Relaxed surfaces of InAs3Ca2PtGa (P-6m2)

Miller indices refer to the conventional cell with roughly a = 4.1 Å, c = 25.4 Å. A slab's termination, or an adsorbate's site, needn't be the most stable one. Unless it was free, the lattice is the bulk crystal's, which may come from another functional.

A (0001) slab (6 As, 4 Ca, 2 Ga, 2 In and 2 Pt atoms), relaxed in r2SCAN+rVV10:
16
Lattice="4.1418 0 0 -2.0709 3.5869 0 0 0 37.6934" pbc="T T F"
In 0 0 7.563
As 0 2.391 8.766
Ca 2.071 1.196 10.682
Pt 0 2.391 12.573
As 0 0 12.779
Ca 2.071 1.196 14.731
As 0 2.391 16.667
Ga 0 0 17.616
Ga 0 0 20.077
As 0 2.391 21.026
Ca 2.071 1.196 22.962
As 0 0 24.915
Pt 0 2.391 25.121
Ca 2.071 1.196 27.011
As 0 2.391 28.927
In 0 0 30.131

A (10-12) slab (18 As, 12 Ca, 6 Ga, 6 In and 6 Pt atoms), relaxed in r2SCAN+rVV10 with the first 20 atoms held:
48
Lattice="4.1418 0 0 0 26.4477 0 0 0 25.8163" pbc="T T F"
Ga 0 9.117 11.005
In 2.071 22.19 10.962
Ca 2.071 14.62 11.314
Ca 0 1.707 11.401
Ga 0 11.493 11.675
In 2.071 24.868 11.717
As 0 20.695 11.783
As 2.071 7.89 11.901
Ca 2.071 18.578 12.429
Ca 0 5.666 12.517
As 0 16.277 13.023
As 2.071 3.36 13.109
As 2.071 12.072 13.08
As 0 25.714 13.198
Pt 2.071 15.895 14.158
Pt 0 3.093 14.276
In 0 21.217 14.415
Ga 2.071 8.144 14.458
Ca 0 13.647 14.766
Ca 2.071 0.734 14.854
In 0 22.876 8.009
As 2.071 21.337 8.164
Ga 2.071 9.767 8.313
As 0 8.465 8.422
In 0 25.481 8.853
Ga 2.071 12.029 9.057
Ca 0 19.375 9.158
Ca 2.071 6.46 9.304
As 2.071 0.358 9.638
As 0 4.326 9.65
As 2.071 17.247 9.557
As 0 13.177 9.679
Pt 0 16.814 10.647
Pt 2.071 3.895 10.742
Ga 2.071 10.539 15.09
As 0 6.947 15.233
As 2.071 19.754 15.217
In 0 23.873 15.262
Ca 0 17.804 15.737
Ca 2.071 4.945 15.822
As 0 11.116 16.432
As 2.071 15.614 16.573
As 0 2.788 16.68
As 2.071 24.744 16.715
Pt 0 14.901 17.429
Pt 2.071 2.097 17.516
Ca 2.071 12.69 17.701
Ca 0 26.319 17.876

A (10-11) slab (18 As, 12 Ca, 6 Ga, 6 In and 6 Pt atoms), relaxed in r2SCAN+rVV10 with the first 20 atoms held:
48
Lattice="4.1418 0 0 2.0709 25.7077 0 0 0 27.8891" pbc="T T F"
As 4.142 9.785 12.115
As 2.071 18.247 12.1
Ca 2.071 3.592 12.45
As 4.142 14.087 12.721
In 2.071 23.329 12.816
Ca 2.071 7.664 13.023
In 4.142 0.377 13.204
Pt 4.142 18.021 13.275
As 4.142 21.958 13.83
As 4.142 5.459 13.92
Ca 2.071 15.875 14.18
As 2.071 1.414 14.558
Ga 4.142 10.381 14.614
Ca 2.071 19.947 14.754
Ga 4.142 12.825 14.958
Pt 2.071 5.351 15.112
As 2.071 9.285 15.667
As 4.142 17.747 15.652
Ca 4.142 3.091 16.001
As 2.071 13.587 16.273
Ga 4.142 11.259 8.435
As 2.071 9.959 8.613
Ga 4.142 13.607 8.846
As 2.071 14.851 9.268
Ca 4.142 8.03 9.719
In 4.142 23.628 9.774
As 2.071 22.118 10.144
In 2.071 0.607 10.284
As 2.071 5.969 10.357
As 4.142 2.025 10.875
Ca 4.142 16.326 10.882
Ga 2.071 10.859 11.112
Ca 4.142 20.377 11.431
Pt 4.142 5.686 11.504
Ga 2.071 13.314 11.46
Ca 4.142 7.375 16.422
In 4.142 22.71 16.541
In 4.142 25.51 16.83
Pt 2.071 17.393 16.917
As 2.071 21.329 17.427
As 2.071 5.327 17.538
Ca 4.142 15.229 17.589
As 4.142 0.887 18.142
Ca 4.142 19.418 18.235
Pt 4.142 4.759 18.46
Ca 2.071 2.578 19.108
As 2.071 16.949 19.278
Pt 4.142 17.264 20.23

A (10-16) slab (24 As, 16 Ca, 8 Ga, 8 In and 8 Pt atoms), relaxed in r2SCAN+rVV10 with the first 27 atoms held:
64
Lattice="4.1418 0 0 0 33.3346 0 0 0 25.6084" pbc="T T F"
Ca 2.071 9.026 10.746
In 0 18.377 10.823
Ga 2.071 1.83 10.925
Ca 2.071 31.397 10.871
As 2.071 16.677 10.951
Ca 0 25.941 10.955
Pt 0 11.325 11.124
As 0 0.342 11.232
As 2.071 5.975 11.298
Pt 2.071 28.327 11.407
As 0 22.975 11.579
Ga 2.071 3.715 12.518
In 0 20.502 12.62
As 0 9.826 12.988
As 2.071 26.737 13.194
Ca 2.071 12.167 13.402
Ca 0 6.711 13.485
In 2.071 16.061 13.563
Ca 0 29.081 13.61
As 0 14.361 13.691
Ca 2.071 23.625 13.694
Ga 0 32.849 13.664
Pt 2.071 9.009 13.863
As 0 3.659 14.037
As 2.071 31.361 13.972
Pt 0 26.011 14.146
As 2.071 20.659 14.318
As 0 14.451 7.41
As 2.071 31.414 7.661
Ca 2.071 16.659 7.98
As 0 18.894 8.111
Ca 0 11.237 8.16
Pt 2.071 13.57 8.18
Ca 0 0.254 8.266
Ca 2.071 28.253 8.38
Pt 0 30.544 8.442
As 2.071 2.484 8.477
As 0 8.313 8.596
In 2.071 20.513 8.595
As 2.071 25.405 8.71
Ga 0 3.932 8.786
Ga 0 6.218 9.778
In 2.071 23.078 9.826
As 2.071 12.222 10.208
As 0 29.165 10.446
Ca 0 14.438 10.595
Ga 0 1.45 15.195
In 2.071 18.24 15.447
As 2.071 7.536 15.813
As 0 24.353 15.929
Ca 2.071 4.513 16.023
Ca 0 9.851 16.066
In 0 13.419 16.208
Ca 0 21.448 16.309
Ca 2.071 26.803 16.279
Ga 2.071 30.295 16.299
Pt 0 6.746 16.547
As 2.071 11.92 16.602
As 2.071 1.664 16.733
As 0 29.026 16.724
Ga 2.071 32.673 16.849
Pt 2.071 23.778 16.871
In 0 16.096 17.087
As 0 18.611 17.208

A (10-10) slab (18 As, 12 Ca, 6 Ga, 6 In and 6 Pt atoms), relaxed in r2SCAN+rVV10 with the first 22 atoms held:
48
Lattice="4.1418 0 0 0 25.4562 0 0 0 28.1721" pbc="T T F"
As 0 2.608 12.293
Pt 0 6.583 12.293
As 0 10.556 12.293
As 0 14.9 12.293
Pt 0 18.873 12.293
As 0 22.849 12.293
Ca 2.071 4.469 13.488
Ca 2.071 8.582 13.488
Ca 2.071 16.874 13.488
Ca 2.071 20.987 13.488
In 0 1.391 14.684
As 0 6.524 14.684
Ga 0 11.494 14.684
Ga 0 13.962 14.684
As 0 18.933 14.684
In 0 24.065 14.684
As 2.071 2.608 15.88
Pt 2.071 6.583 15.88
As 2.071 10.556 15.88
As 2.071 14.9 15.88
Pt 2.071 18.873 15.88
As 2.071 22.849 15.88
Ga 0 11.536 8.472
Ga 0 13.92 8.472
As 2.071 10.265 8.776
As 2.071 15.191 8.776
Ca 0 8.529 10.133
Ca 0 16.927 10.133
As 2.071 6.559 11.089
As 2.071 18.897 11.089
Ga 2.071 11.49 11.16
Ga 2.071 13.966 11.16
In 2.071 1.36 11.432
In 2.071 24.096 11.432
Ca 0 8.773 16.901
Ca 0 16.683 16.901
Ca 0 4.506 17.04
Ca 0 20.95 17.04
In 2.071 1.4 18.343
As 2.071 6.895 18.284
As 2.071 18.561 18.284
In 2.071 24.056 18.343
Pt 0 6.521 19.304
Pt 0 18.936 19.304
As 0 2.616 19.511
As 0 22.84 19.511
Ca 2.071 4.441 20.203
Ca 2.071 21.015 20.203

A (10-13) slab (24 As, 16 Ca, 8 Ga, 8 In and 8 Pt atoms), relaxed in r2SCAN+rVV10 with the first 29 atoms held:
64
Lattice="4.1418 0 0 2.0709 27.6372 0 0 0 29.4161" pbc="T T F"
Ca 2.071 17.003 11.818
In 2.071 23.332 11.897
Ca 4.142 26.633 11.995
As 4.142 14.645 12.119
Ga 2.071 6.397 12.527
Pt 2.071 14.125 13.198
As 4.142 5.068 13.263
Ga 2.071 8.67 13.488
Ca 4.142 11.818 13.521
As 4.142 23.987 13.472
Ca 2.071 2.784 13.596
As 4.142 0.422 13.896
In 4.142 19.373 14.118
As 2.071 17.787 14.746
Pt 2.071 0.011 15.02
As 4.142 9.069 14.955
Ca 4.142 15.606 15.122
In 4.142 21.936 15.201
Ca 2.071 25.236 15.298
As 2.071 13.249 15.423
Ga 4.142 5.001 15.831
Pt 4.142 12.729 16.502
As 2.071 3.671 16.567
Ga 4.142 7.274 16.792
Ca 2.071 10.422 16.824
As 2.071 22.59 16.776
Ca 4.142 1.387 16.9
As 4.142 26.663 17.2
In 2.071 17.976 17.422
As 2.071 20.218 7.942
In 4.142 21.79 7.852
Ca 4.142 18.098 8.63
As 2.071 15.919 8.756
In 4.142 24.198 9.192
Pt 4.142 15.365 9.813
As 2.071 6.447 10.016
Ga 4.142 7.98 10.005
As 2.071 25.497 10.07
Ga 4.142 10.493 10.169
Ca 2.071 13.064 10.23
Ca 4.142 4.227 10.46
As 2.071 1.937 10.571
In 2.071 20.748 10.727
As 4.142 19.194 11.405
Pt 4.142 1.397 11.622
As 2.071 10.419 11.763
As 4.142 16.422 18.049
As 2.071 7.717 18.138
Ca 4.142 23.823 18.208
Ca 2.071 14.415 18.312
In 2.071 20.551 18.682
Pt 2.071 26.208 18.724
As 4.142 12.091 18.872
Ga 2.071 3.829 19.055
Pt 2.071 11.291 19.575
As 4.142 2.567 19.685
Ca 4.142 8.965 19.944
Ca 2.071 0.631 20.136
Ga 2.071 6.199 20.162
As 4.142 21.497 20.157
Pt 4.142 25.428 20.47
Ca 2.071 23.12 21.23
As 2.071 26.148 21.345
As 4.142 6.417 21.444

A (20-23) slab (36 As, 24 Ca, 12 Ga, 12 In and 12 Pt atoms), relaxed in r2SCAN+rVV10 with the first 47 atoms held:
96
Lattice="4.1418 0 0 2.0709 52.0372 0 0 0 28.2439" pbc="T T F"
As 4.142 31.288 11.746
Ca 4.142 20.039 11.813
Ca 2.071 3.137 11.906
In 2.071 49.192 11.864
As 4.142 9.339 11.995
Pt 4.142 43.866 11.96
As 2.071 27.21 12.106
In 2.071 51.915 12.44
As 2.071 17.782 12.558
Ca 2.071 41.663 12.717
Ca 2.071 7.16 12.757
Ga 4.142 36.152 12.774
As 4.142 47.755 12.783
As 4.142 13.589 12.894
Pt 2.071 31.099 12.928
Ga 4.142 38.566 13.284
As 4.142 4.899 13.501
In 2.071 22.803 13.619
Ca 2.071 45.686 13.567
Pt 4.142 17.476 13.715
Ca 4.142 28.784 13.661
As 2.071 34.986 13.75
As 2.071 0.82 13.861
In 2.071 25.526 14.194
As 4.142 43.429 14.312
Ga 4.142 9.762 14.529
Ca 2.071 15.273 14.472
As 4.142 21.366 14.537
Ca 4.142 32.808 14.512
As 2.071 39.237 14.648
Pt 2.071 4.71 14.683
Ga 4.142 12.177 15.039
Ca 2.071 19.297 15.322
As 2.071 30.547 15.256
Ca 4.142 2.395 15.416
In 4.142 48.451 15.374
As 2.071 8.597 15.505
Pt 2.071 43.124 15.47
As 4.142 26.468 15.616
In 4.142 51.173 15.949
As 4.142 17.04 16.067
Ca 4.142 40.921 16.226
Ca 4.142 6.419 16.266
Ga 2.071 35.41 16.283
As 2.071 47.014 16.292
As 2.071 12.848 16.403
Pt 4.142 30.358 16.438
Ga 4.142 11.065 8.431
As 2.071 9.757 8.509
In 4.142 49.69 8.88
Ga 4.142 13.383 8.986
As 2.071 48.163 9.127
In 2.071 0.311 9.536
Ca 4.142 7.755 9.473
As 2.071 14.592 9.502
As 2.071 5.634 9.954
Ga 2.071 36.652 10.023
As 4.142 1.682 10.238
As 4.142 35.362 10.225
Ca 4.142 46.274 10.25
In 4.142 23.339 10.297
Ga 2.071 38.949 10.627
As 2.071 44.179 10.812
As 2.071 21.872 10.866
Pt 4.142 5.329 11.113
Ga 2.071 10.475 11.068
Ca 4.142 15.95 11.222
Ca 2.071 33.436 11.223
As 4.142 40.125 11.186
In 4.142 25.89 11.306
Ga 2.071 12.902 11.581
Ga 2.071 37.844 16.752
Ca 4.142 45.119 16.937
As 2.071 4.123 17.036
Ca 2.071 28.08 17.144
As 4.142 34.27 17.142
Pt 2.071 16.597 17.305
In 4.142 21.946 17.28
As 4.142 0.034 17.384
Ca 4.142 14.404 17.831
In 4.142 24.73 17.766
Ca 2.071 32.301 17.869
As 2.071 42.98 17.9
Pt 4.142 4.021 18.141
As 2.071 20.508 18.084
As 4.142 38.503 18.054
Ca 2.071 1.618 18.492
Ca 4.142 18.546 18.753
Pt 4.142 42.335 18.81
As 4.142 30.192 18.859
As 2.071 25.721 19.15
Ca 2.071 40.148 19.225
As 2.071 16.009 19.632
Pt 2.071 29.57 19.747
Ca 4.142 27.342 20.22
Pt 4.142 16.263 20.604

A (11-22) slab (36 As, 24 Ca, 12 Ga, 12 In and 12 Pt atoms), relaxed in r2SCAN+rVV10:
96
Lattice="7.1739 0 0 0 25.7909 0 0 0 26.8879" pbc="T T F"
As 5.96 2.863 7.693
In 4.12 0.71 7.796
As 6.998 18.585 7.756
Ca 1.477 4.036 8.062
As 3.605 6.324 8.077
As 2.087 13.811 8.064
Ca 4.585 16.602 8.144
Pt 5.726 5.233 8.416
Pt 2.078 18.38 8.607
Ca 4.61 20.557 8.634
As 2.441 22.573 8.725
Ca 1.232 8.069 8.79
Ga 0.111 12.689 8.895
As 6.291 10.335 9.015
In 0.361 23.967 9.384
In 7.045 0.992 9.472
As 2.377 1.845 9.744
As 5.82 14.391 9.888
Ga 4.132 11.104 9.98
Ga 3.503 13.412 9.998
Ca 1.109 16.102 9.973
Pt 6.139 18.311 10.027
Pt 2.434 5.772 10.182
As 7.137 5.795 10.292
Ca 4.612 3.562 10.358
As 3.697 18.329 10.392
Ca 1.159 20.455 10.503
Ca 4.778 7.678 10.619
As 5.964 22.301 10.809
As 2.451 9.617 11.047
In 3.522 23.405 10.997
Ga 0.158 10.745 11.296
In 3.528 0.307 11.716
As 5.955 1.501 11.913
Ga 0.05 13.159 11.881
As 2.381 14.167 12.06
Ca 1.144 3.378 12.197
Ca 4.751 16.045 12.206
Pt 2.294 18.021 12.335
As 3.479 5.393 12.436
Pt 5.954 5.398 12.36
As 7.044 18.045 12.351
Ca 4.776 20.086 12.649
Ca 1.144 7.302 12.719
As 6.005 9.359 12.941
As 2.384 21.876 12.951
In 0.012 23.105 13.128
Ga 3.645 10.354 13.194
Ga 3.645 12.777 13.694
In 0.012 0.025 13.76
As 2.384 1.254 13.936
As 6.005 13.771 13.947
Ca 4.776 3.044 14.239
Ca 1.144 15.828 14.168
As 7.044 5.085 14.537
As 3.479 17.737 14.451
Pt 5.954 17.733 14.528
Pt 2.294 5.11 14.552
Ca 4.751 7.085 14.682
Ca 1.144 19.752 14.691
As 2.381 8.964 14.828
Ga 0.05 9.972 15.007
As 5.955 21.629 14.975
In 3.528 22.823 15.172
Ga 0.158 12.385 15.592
As 2.451 13.513 15.841
In 3.522 25.516 15.89
As 5.964 0.829 16.078
Ca 4.778 15.452 16.268
Ca 1.159 2.675 16.385
As 3.697 4.801 16.496
Ca 4.612 19.568 16.53
As 7.137 17.335 16.596
Pt 2.434 17.358 16.706
Pt 6.139 4.82 16.861
Ca 1.109 7.028 16.915
Ga 3.503 9.718 16.89
Ga 4.132 12.026 16.908
As 5.82 8.739 17
As 2.377 21.285 17.144
In 7.045 22.138 17.416
In 0.361 24.954 17.504
As 6.291 12.795 17.873
Ga 0.111 10.441 17.993
Ca 1.232 15.061 18.098
As 2.441 0.558 18.163
Ca 4.61 2.573 18.253
Pt 2.078 4.751 18.281
Pt 5.726 17.897 18.472
Ca 4.585 6.529 18.744
As 2.087 9.319 18.824
As 3.605 16.806 18.811
Ca 1.477 19.094 18.825
As 6.998 4.545 19.132
In 4.12 22.421 19.092
As 5.96 20.268 19.195

A (11-23) slab (36 As, 24 Ca, 12 Ga, 12 In and 12 Pt atoms), relaxed in r2SCAN+rVV10:
96
Lattice="7.1739 0 0 3.5869 26.2034 0 0 0 27.137" pbc="T T F"
As 3.53 17.936 7.569
Ca 8.419 15.944 7.813
As 5.961 1.524 8.07
In 7.68 25.503 8.085
As 2.445 8.961 8.153
Pt 5.791 17.487 8.287
Ca 8.253 19.765 8.509
Ca 1.508 2.694 8.554
As 6.064 21.753 8.711
As 3.667 4.946 8.768
Pt 5.744 3.785 8.986
Ga 7.643 9.913 9.014
As 2.302 13.6 9.317
In 3.951 23.042 9.463
Ca 1.123 6.798 9.576
Ga 7.519 12.273 9.625
Ca 4.636 15.354 9.757
Pt 2.582 17.504 9.808
In 10.612 25.818 9.767
As 2.373 0.406 10.093
As 5.917 8.616 10.135
As 7.293 17.47 10.145
Ga 3.531 9.592 10.261
Ca 4.804 19.503 10.332
Ca 4.582 2.108 10.841
Pt 2.388 4.371 10.758
As 9.58 21.29 10.8
As 7.101 4.304 10.909
Ga 3.523 12 10.957
In 7.131 22.365 11.058
As 5.871 13.045 11.239
Ca 4.705 6.277 11.442
Ca 8.304 14.968 11.72
In 7.115 24.984 11.975
As 2.353 8.211 12.075
Pt 5.904 16.942 12.051
As 3.473 16.995 12.104
As 9.542 26.156 12.231
Ga 7.141 9.174 12.285
Ca 8.377 18.969 12.503
Ca 1.133 1.82 12.606
As 5.977 20.709 12.898
Pt 5.917 3.831 12.951
As 3.44 3.857 12.977
Ga 7.173 11.566 12.962
As 2.356 12.557 13.156
In 3.617 21.932 13.16
Ca 1.096 5.791 13.476
Ca 4.683 14.52 13.661
As 5.943 7.755 13.981
In 3.617 24.583 13.977
Ga 3.586 8.745 14.175
Pt 2.33 16.48 14.186
As 7.027 16.455 14.16
As 5.977 25.805 14.239
Ca 4.72 18.491 14.531
Ca 4.79 1.342 14.634
Ga 3.554 11.138 14.853
As 9.542 20.358 14.906
As 7.06 3.317 15.034
Pt 2.317 3.369 15.086
As 5.94 12.1 15.062
In 7.115 21.531 15.162
Ca 4.717 5.343 15.417
Ca 8.292 14.034 15.696
As 2.284 7.266 15.898
In 7.131 24.15 16.079
Ga 7.11 8.312 16.18
As 3.514 16.007 16.228
Ca 8.169 18.203 16.296
As 9.58 25.225 16.337
Pt 5.975 15.94 16.379
Ca 1.217 0.809 16.805
Ga 7.118 10.719 16.876
As 3.706 2.842 16.992
As 2.33 11.696 17.002
As 5.96 19.905 17.044
Pt 6.169 2.808 17.329
Ca 1.049 4.957 17.38
In 3.439 20.696 17.37
Ga 3.932 8.039 17.512
Ca 4.71 13.513 17.561
In 3.951 23.472 17.674
As 5.889 6.711 17.82
Ga 4.056 10.398 18.123
Pt 9.33 16.526 18.151
As 7.254 15.365 18.369
As 6.064 24.761 18.426
Ca 4.666 0.547 18.628
Ca 5.095 17.618 18.583
Pt 2.204 2.825 18.85
As 6.032 11.35 18.984
As 9.548 18.787 19.067
In 7.68 21.012 19.052
Ca 4.832 4.367 19.324
As 7.117 2.376 19.568

A (10-14) slab (24 As, 16 Ca, 8 Ga, 8 In and 8 Pt atoms), relaxed in r2SCAN+rVV10 with the first 23 atoms held:
64
Lattice="4.1418 0 0 0 29.2211 0 0 0 27.3994" pbc="T T F"
As 0 27.859 11.396
Ga 2.071 6.88 11.924
In 2.071 21.627 12.001
Ca 0 10.003 12.312
Pt 2.071 12.332 12.252
Ca 0 24.896 12.471
Pt 2.071 27.324 12.467
As 0 7.11 13.426
As 0 22.1 13.64
Ga 0 2.968 13.837
In 0 17.442 13.76
As 2.071 15.795 14.204
Ca 0 13.586 14.331
As 2.071 1.564 14.418
As 2.071 11.21 14.364
As 2.071 26.098 14.521
Ca 0 28.479 14.49
Ga 0 5.118 15.049
In 0 19.866 15.126
Ca 2.071 8.242 15.437
Pt 0 10.571 15.377
Ca 2.071 23.135 15.596
Pt 0 25.563 15.592
As 2.071 19.339 7.866
As 2.071 14.806 8.05
Ca 0 17.152 8.18
In 0 21.076 8.156
As 2.071 0.512 8.277
As 2.071 5.034 8.316
Ca 0 2.792 8.448
Ga 0 6.571 8.436
In 0 23.934 8.725
Ga 0 9.065 8.832
Pt 0 14.086 8.951
Ca 2.071 11.669 9.177
Pt 0 29.033 9.242
Ca 2.071 26.657 9.348
As 2.071 8.82 10.41
As 2.071 23.875 10.545
In 2.071 19.211 10.596
Ga 2.071 4.675 10.813
As 0 13.01 11.142
As 0 17.567 11.081
Ca 2.071 15.342 11.189
Ca 2.071 1.002 11.399
As 0 3.298 11.367
As 2.071 5.373 16.433
As 2.071 20.27 16.731
Ga 2.071 1.179 16.927
In 2.071 15.581 16.927
Ca 2.071 11.935 17.417
As 0 13.998 17.356
As 0 29.067 17.417
Ca 2.071 26.918 17.544
As 0 9.595 17.639
As 0 24.541 17.834
Ga 2.071 3.538 18.191
Pt 2.071 8.746 18.29
Ca 0 6.365 18.366
Pt 2.071 23.652 18.414
In 2.071 18.113 18.47
Ca 0 21.198 18.625
As 0 3.608 19.48
As 0 18.532 19.944

A (11-20) slab (30 As, 20 Ca, 10 Ga, 10 In and 10 Pt atoms), relaxed in r2SCAN+rVV10:
80
Lattice="7.1739 0 0 0 25.4562 0 0 0 23.3037" pbc="T T F"
As 6.993 6.573 7.058
As 6.993 18.884 7.058
As 2.449 2.745 7.352
As 2.449 22.711 7.352
Ca 4.606 4.603 7.572
Ca 4.571 8.465 7.629
As 2.469 10.429 7.634
As 2.469 15.027 7.634
Ca 4.571 16.991 7.629
Ca 4.606 20.853 7.572
In 0.379 1.384 7.84
In 0.379 24.073 7.84
Pt 2.099 6.539 7.873
Pt 2.099 18.917 7.873
Ga 0.464 11.518 8.206
Ga 0.464 13.939 8.206
Pt 6.124 6.525 9.319
Pt 6.124 18.931 9.319
In 3.482 1.397 9.43
In 3.482 24.059 9.43
As 5.9 2.593 9.515
As 5.9 22.863 9.515
Ca 1.177 4.393 9.551
Ca 1.182 8.597 9.626
As 5.937 10.475 9.641
Ga 3.568 11.491 9.59
Ga 3.568 13.966 9.59
As 5.937 14.982 9.641
Ca 1.182 16.859 9.626
Ca 1.177 21.064 9.551
As 3.693 6.489 9.688
As 3.693 18.967 9.688
In 7.135 1.401 11.652
As 2.392 2.53 11.652
Ca 4.777 4.405 11.652
Pt 2.276 6.497 11.652
As 7.034 6.47 11.652
Ca 4.788 8.554 11.652
As 2.436 10.571 11.652
Ga 0.037 11.483 11.652
Ga 0.037 13.973 11.652
As 2.436 14.885 11.652
Ca 4.788 16.902 11.652
Pt 2.276 18.959 11.652
As 7.034 18.986 11.652
Ca 4.777 21.051 11.652
As 2.392 22.926 11.652
In 7.135 24.055 11.652
As 3.693 6.489 13.615
As 3.693 18.967 13.615
Ca 1.182 8.597 13.677
As 5.937 10.475 13.662
Ga 3.568 11.491 13.713
Ga 3.568 13.966 13.713
As 5.937 14.982 13.662
Ca 1.182 16.859 13.677
As 5.9 2.593 13.789
Ca 1.177 4.393 13.752
Ca 1.177 21.064 13.752
As 5.9 22.863 13.789
In 3.482 1.397 13.874
In 3.482 24.059 13.874
Pt 6.124 6.525 13.984
Pt 6.124 18.931 13.984
Ga 0.464 11.518 15.098
Ga 0.464 13.939 15.098
Pt 2.099 6.539 15.431
Pt 2.099 18.917 15.431
In 0.379 1.384 15.463
In 0.379 24.073 15.463
Ca 4.606 4.603 15.732
Ca 4.571 8.465 15.675
As 2.469 10.429 15.669
As 2.469 15.027 15.669
Ca 4.571 16.991 15.675
Ca 4.606 20.853 15.732
As 2.449 2.745 15.952
As 2.449 22.711 15.952
As 6.993 6.573 16.245
As 6.993 18.884 16.245

A (20-21) slab (36 As, 24 Ca, 12 Ga, 12 In and 12 Pt atoms), relaxed in r2SCAN+rVV10 with the first 53 atoms held:
96
Lattice="4.1418 0 0 2.0709 51.0386 0 0 0 29.4349" pbc="T T F"
Pt 4.142 6.231 11.936
In 2.071 23.753 11.972
Ca 4.142 42.058 12.063
As 4.142 10.194 12.215
In 2.071 26.529 12.167
Ca 4.142 46.16 12.352
As 4.142 14.527 12.52
As 2.071 31.649 12.528
Pt 4.142 18.49 12.799
Ga 2.071 36.607 12.877
Ca 2.071 4.038 12.98
As 4.142 22.456 13.079
Ga 2.071 39.069 13.051
Ca 2.071 8.141 13.269
As 4.142 27.658 13.445
As 2.071 44.027 13.4
Pt 4.142 31.624 13.725
In 2.071 49.146 13.761
Ca 2.071 16.412 13.852
In 4.142 0.884 13.956
As 4.142 35.587 14.004
Ca 2.071 20.515 14.141
As 4.142 6.003 14.317
As 4.142 39.921 14.309
Pt 4.142 43.884 14.588
Ga 4.142 10.962 14.666
Ga 4.142 13.423 14.84
Ca 2.071 29.431 14.769
As 4.142 47.849 14.868
Ca 2.071 33.534 15.058
As 2.071 2.013 15.234
As 4.142 18.382 15.189
Pt 2.071 5.978 15.514
In 4.142 23.501 15.55
Ca 2.071 41.805 15.641
In 4.142 26.277 15.745
As 2.071 9.942 15.793
Ca 2.071 45.908 15.93
As 2.071 14.275 16.098
As 4.142 31.396 16.106
Pt 2.071 18.238 16.377
Ga 4.142 36.355 16.455
Ca 4.142 3.786 16.558
Ga 4.142 38.817 16.629
As 2.071 22.204 16.657
Ca 4.142 7.889 16.847
As 2.071 27.406 17.023
As 4.142 43.775 16.978
Pt 2.071 31.372 17.303
In 4.142 48.894 17.339
Ca 4.142 16.16 17.43
In 2.071 0.632 17.534
As 2.071 35.335 17.582
Ga 4.142 11.437 8.486
As 2.071 10.145 8.689
Ga 4.142 13.815 8.654
As 2.071 15.066 9.033
Ca 4.142 8.31 9.91
Ga 4.142 36.775 10.124
Ca 4.142 16.711 10.503
As 2.071 35.509 10.463
Ga 4.142 39.128 10.461
In 4.142 49.27 10.47
As 2.071 6.275 10.721
As 2.071 40.422 10.705
In 2.071 0.905 11.074
Ga 2.071 11.203 11.149
As 2.071 47.851 11.159
Ga 2.071 13.678 11.323
As 4.142 2.385 11.524
As 2.071 18.606 11.589
Ca 4.142 33.703 11.713
Ca 4.142 20.297 17.731
As 2.071 39.71 17.758
As 2.071 5.723 17.927
Pt 2.071 43.534 18.249
Ca 4.142 29.203 18.306
As 2.071 47.59 18.41
Ca 4.142 33.479 18.474
As 4.142 1.716 18.836
As 2.071 18.164 18.801
Pt 4.142 5.771 19.037
Ca 4.142 41.417 19.059
In 2.071 23.239 19.204
In 2.071 26.033 19.39
Ca 4.142 45.746 19.366
Ca 2.071 3.436 19.714
As 2.071 31.517 19.723
Pt 4.142 17.944 19.893
As 4.142 21.987 20.331
As 2.071 43.261 20.634
As 4.142 27.155 20.651
Pt 4.142 31.048 20.698
Ca 2.071 20.136 20.912
Ca 2.071 28.921 21.47
Pt 4.142 43.76 21.524
